Relaxed structures: I4/mcm Zr2Si(001) on Fm-3m ZrC(100)

1 cell of Zr2Si(001) on 4 of ZrC(100), with [010] along [011]; the film is strained by +0.5% and +0.5% in the plane and −0.1% along its normal. The learned potential PET-MAD placed the film on the substrate, for up to three pairs of terminations. DFT then relaxed up to 6 Å on each side of the interface, with the rest of the substrate held and the rest of the film rigid, and the same atoms of each slab alone.

The interface (20 C, 10 Si and 40 Zr atoms), relaxed in r2SCAN+rVV10:
70
Lattice="6.6543 0 0 0 6.6543 0 0 0 38.4" pbc="T T F"
C 1.662 1.66 7.537
C 4.989 1.66 7.537
C 1.662 4.987 7.537
C 4.989 4.987 7.537
Zr 3.324 3.326 7.612
Zr 6.652 3.326 7.612
Zr 3.324 6.653 7.612
Zr 6.652 6.653 7.612
Zr 1.662 1.665 9.905
Zr 4.989 1.665 9.905
C 3.324 3.325 9.867
C 6.651 3.325 9.867
Zr 1.662 4.992 9.905
Zr 4.989 4.992 9.905
C 3.324 6.652 9.867
C 6.651 6.652 9.867
Zr 0 0 12.225
Zr 3.327 0 12.225
C 1.664 1.664 12.225
C 4.991 1.664 12.225
Zr 0 3.327 12.225
Zr 3.327 3.327 12.225
C 1.664 4.991 12.225
C 4.991 4.991 12.225
Zr 1.658 1.659 14.545
Zr 4.986 1.67 14.545
Zr 1.669 4.986 14.544
Zr 4.997 4.997 14.545
C 0 0.001 14.593
C 3.327 0.001 14.621
C 0 3.328 14.621
C 3.328 3.328 14.593
Zr 0 0.002 16.806
Zr 3.327 0.002 16.842
Zr 0 3.329 16.843
Zr 3.327 3.329 16.806
C 1.652 1.654 17.034
C 4.979 1.677 17.034
C 1.675 4.981 17.034
C 5.003 5.005 17.035
Zr 1.283 1.286 19.277
Zr 4.61 2.049 19.278
Zr 2.046 4.613 19.278
Zr 5.373 5.377 19.278
Si 3.328 0.005 20.607
Si 0.001 3.332 20.605
Zr 5.626 1.035 21.937
Zr 2.298 2.303 21.936
Zr 4.358 4.362 21.936
Zr 1.03 5.63 21.936
Si 3.328 0.005 23.257
Si 0.001 3.332 23.264
Zr 1.058 1.053 24.556
Zr 4.373 2.277 24.552
Zr 2.281 4.389 24.555
Zr 5.6 5.611 24.555
Si 3.329 0.005 25.878
Si 0.001 3.332 25.868
Zr 5.611 1.05 27.205
Zr 2.284 2.288 27.206
Zr 4.374 4.376 27.208
Zr 1.044 5.616 27.206
Si 3.327 0.007 28.48
Si 0.001 3.332 28.48
Zr 1.107 1.111 29.828
Zr 4.43 2.231 29.827
Zr 2.222 4.438 29.827
Zr 5.551 5.554 29.824
Si 3.328 0.007 30.92
Si 0 3.334 30.92

The strained slab of I4/mcm Zr2Si(001) alone (10 Si and 20 Zr atoms), relaxed in r2SCAN+rVV10:
30
Lattice="6.6543 0 0 0 6.6543 0 0 0 25.6" pbc="T T F"
Zr 1.058 1.077 7.018
Zr 4.385 2.289 7.018
Zr 2.27 4.403 7.019
Zr 5.598 5.616 7.018
Si 3.328 0.019 8.201
Si 0 3.346 8.199
Zr 5.596 1.078 9.529
Zr 2.268 2.288 9.529
Zr 4.387 4.405 9.529
Zr 1.059 5.614 9.529
Si 3.328 0.019 10.88
Si 0 3.346 10.886
Zr 1.058 1.067 12.202
Zr 4.373 2.291 12.198
Zr 2.28 4.403 12.201
Zr 5.599 5.625 12.201
Si 3.328 0.019 13.524
Si 0 3.345 13.514
Zr 5.61 1.064 14.851
Zr 2.283 2.302 14.852
Zr 4.373 4.39 14.854
Zr 1.043 5.63 14.851
Si 3.326 0.021 16.126
Si 0.001 3.346 16.126
Zr 1.106 1.124 17.474
Zr 4.429 2.244 17.473
Zr 2.222 4.452 17.473
Zr 5.55 5.568 17.47
Si 3.328 0.021 18.566
Si 6.653 3.348 18.565

The interface (20 C, 10 Si and 40 Zr atoms), relaxed in r2SCAN+rVV10:
70
Lattice="6.6543 0 0 0 6.6543 0 0 0 35.84" pbc="T T F"
C 1.662 1.66 6.618
C 4.989 1.66 6.618
C 1.662 4.987 6.618
C 4.989 4.987 6.618
Zr 3.324 3.326 6.694
Zr 6.652 3.326 6.694
Zr 3.324 6.653 6.694
Zr 6.652 6.653 6.694
C 3.324 3.325 8.948
C 6.651 3.325 8.948
C 3.324 6.652 8.948
C 6.651 6.652 8.948
Zr 1.662 1.665 8.986
Zr 4.989 1.665 8.986
Zr 1.662 4.992 8.986
Zr 4.989 4.992 8.986
Zr 0 0 11.307
Zr 3.327 0 11.307
C 1.664 1.664 11.307
C 4.991 1.664 11.307
Zr 0 3.327 11.307
Zr 3.327 3.327 11.307
C 1.664 4.991 11.307
C 4.991 4.991 11.307
Zr 4.991 1.663 13.626
Zr 1.664 4.99 13.626
C 3.339 0.011 13.685
Zr 1.664 1.663 13.657
C 3.316 3.338 13.685
C 6.644 3.315 13.685
Zr 4.991 4.99 13.657
C 0.012 6.643 13.685
C 1.664 1.663 15.843
C 4.992 4.99 15.843
Zr 3.388 0.059 15.983
Zr 6.595 3.266 15.984
Zr 3.267 3.387 15.984
Zr 0.061 6.593 15.984
C 4.991 1.663 16.227
C 1.664 4.99 16.227
Si 1.665 1.661 17.713
Si 4.992 4.989 17.713
Zr 5.991 0.662 18.935
Zr 3.995 2.659 18.933
Zr 0.666 3.99 18.934
Zr 2.663 5.986 18.933
Si 1.666 1.661 20.288
Si 4.992 4.988 20.287
Zr 3.939 0.608 21.536
Zr 6.046 2.713 21.536
Zr 2.718 3.935 21.536
Zr 0.613 6.041 21.536
Si 1.666 1.661 22.869
Si 4.992 4.987 22.859
Zr 6.037 0.605 24.181
Zr 3.945 2.718 24.184
Zr 0.61 3.94 24.184
Zr 2.723 6.036 24.185
Si 1.665 1.66 25.51
Si 4.994 4.988 25.517
Zr 3.93 0.599 26.854
Zr 6.055 2.723 26.855
Zr 2.727 3.926 26.854
Zr 0.603 6.052 26.852
Si 1.665 1.661 28.135
Si 4.991 4.99 28.133
Zr 6.037 0.614 29.342
Zr 3.94 2.713 29.343
Zr 0.618 3.947 29.343
Zr 2.712 6.033 29.344

The strained slab of I4/mcm Zr2Si(001) alone (10 Si and 20 Zr atoms), relaxed in r2SCAN+rVV10:
30
Lattice="6.6543 0 0 0 6.6543 0 0 0 25.6" pbc="T T F"
Si 1.669 1.657 7.025
Si 4.996 4.985 7.026
Zr 6.096 0.558 8.136
Zr 3.897 2.757 8.136
Zr 0.57 3.885 8.136
Zr 2.768 6.084 8.136
Si 1.669 1.658 9.456
Si 4.997 4.985 9.456
Zr 3.95 0.613 10.747
Zr 6.043 2.703 10.748
Zr 2.714 3.939 10.747
Zr 0.625 6.031 10.747
Si 1.67 1.657 12.086
Si 4.996 4.984 12.076
Zr 6.042 0.602 13.397
Zr 3.949 2.715 13.4
Zr 0.614 3.936 13.401
Zr 2.727 6.032 13.402
Si 1.669 1.657 14.727
Si 4.998 4.985 14.733
Zr 3.934 0.596 16.07
Zr 6.059 2.72 16.072
Zr 2.731 3.923 16.07
Zr 0.607 6.049 16.069
Si 4.995 4.986 17.35
Si 1.669 1.658 17.352
Zr 6.041 0.611 18.559
Zr 3.944 2.71 18.56
Zr 0.622 3.943 18.559
Zr 2.716 6.029 18.561

The interface (20 C, 10 Si and 40 Zr atoms), relaxed in r2SCAN+rVV10:
70
Lattice="6.6543 0 0 0 6.6543 0 0 0 38.4" pbc="T T F"
C 1.662 1.66 7.38
C 4.989 1.66 7.38
C 1.662 4.987 7.38
C 4.989 4.987 7.38
Zr 3.324 3.326 7.456
Zr 6.652 3.326 7.456
Zr 3.324 6.653 7.456
Zr 6.652 6.653 7.456
Zr 1.662 1.665 9.748
Zr 4.989 1.665 9.748
C 3.324 3.325 9.71
C 6.651 3.325 9.71
Zr 1.662 4.992 9.748
Zr 4.989 4.992 9.748
C 3.324 6.652 9.71
C 6.651 6.652 9.71
Zr 0 0 12.069
Zr 3.327 0 12.069
C 1.664 1.664 12.069
C 4.991 1.664 12.069
Zr 0 3.327 12.069
Zr 3.327 3.327 12.069
C 1.664 4.991 12.069
C 4.991 4.991 12.069
Zr 1.664 1.664 14.375
Zr 4.991 1.664 14.381
Zr 1.664 4.991 14.401
Zr 4.991 4.991 14.376
C 0.003 0.027 14.455
C 3.325 3.301 14.454
C 6.628 3.33 14.455
C 3.354 6.652 14.454
C 1.665 4.992 16.553
Zr 0.065 0.063 16.702
Zr 3.264 3.265 16.703
Zr 6.593 3.392 16.703
Zr 3.391 6.59 16.702
C 4.991 1.664 16.922
C 1.664 1.665 17.055
C 4.992 4.99 17.054
Si 1.668 4.994 18.395
Zr 2.69 0.709 19.525
Zr 0.658 2.624 19.526
Zr 4.042 3.978 19.523
Zr 5.957 6.011 19.529
Si 5 1.669 20.846
Si 1.673 4.994 20.867
Zr 0.624 0.609 22.114
Zr 2.723 2.727 22.114
Zr 6.059 3.946 22.114
Zr 3.942 6.044 22.114
Si 5.001 1.667 23.437
Si 1.674 4.994 23.443
Zr 2.718 0.612 24.763
Zr 0.626 2.725 24.766
Zr 3.945 3.947 24.766
Zr 6.058 6.043 24.768
Si 5 1.668 26.1
Si 1.674 4.995 26.061
Zr 0.621 0.619 27.422
Zr 2.728 2.718 27.426
Zr 6.049 3.943 27.422
Zr 3.951 6.049 27.422
Si 5.001 1.669 28.739
Si 1.672 4.997 28.68
Zr 2.736 0.577 29.962
Zr 0.606 2.762 29.966
Zr 3.904 3.931 29.964
Zr 6.092 6.061 29.961
Si 1.67 5 31.13

The strained slab of I4/mcm Zr2Si(001) alone (10 Si and 20 Zr atoms), relaxed in r2SCAN+rVV10:
30
Lattice="6.6543 0 0 0 6.6543 0 0 0 25.92" pbc="T T F"
Si 1.678 4.998 6.575
Zr 2.75 0.588 7.751
Zr 0.605 2.754 7.751
Zr 3.922 3.925 7.751
Zr 6.088 6.07 7.751
Si 5.005 1.67 8.96
Si 1.678 4.998 9.008
Zr 0.625 0.617 10.293
Zr 2.73 2.724 10.293
Zr 6.058 3.946 10.293
Zr 3.952 6.05 10.293
Si 5.005 1.67 11.644
Si 1.678 4.997 11.653
Zr 2.723 0.615 12.956
Zr 0.631 2.728 12.96
Zr 3.95 3.949 12.96
Zr 6.062 6.045 12.961
Si 5.005 1.67 14.293
Si 1.679 4.997 14.254
Zr 0.626 0.622 15.615
Zr 2.733 2.721 15.619
Zr 6.054 3.946 15.615
Zr 3.956 6.051 15.615
Si 5.006 1.672 16.933
Si 1.677 5 16.873
Zr 2.74 0.58 18.155
Zr 0.611 2.765 18.159
Zr 3.909 3.933 18.157
Zr 6.096 6.064 18.154
Si 1.675 5.003 19.323
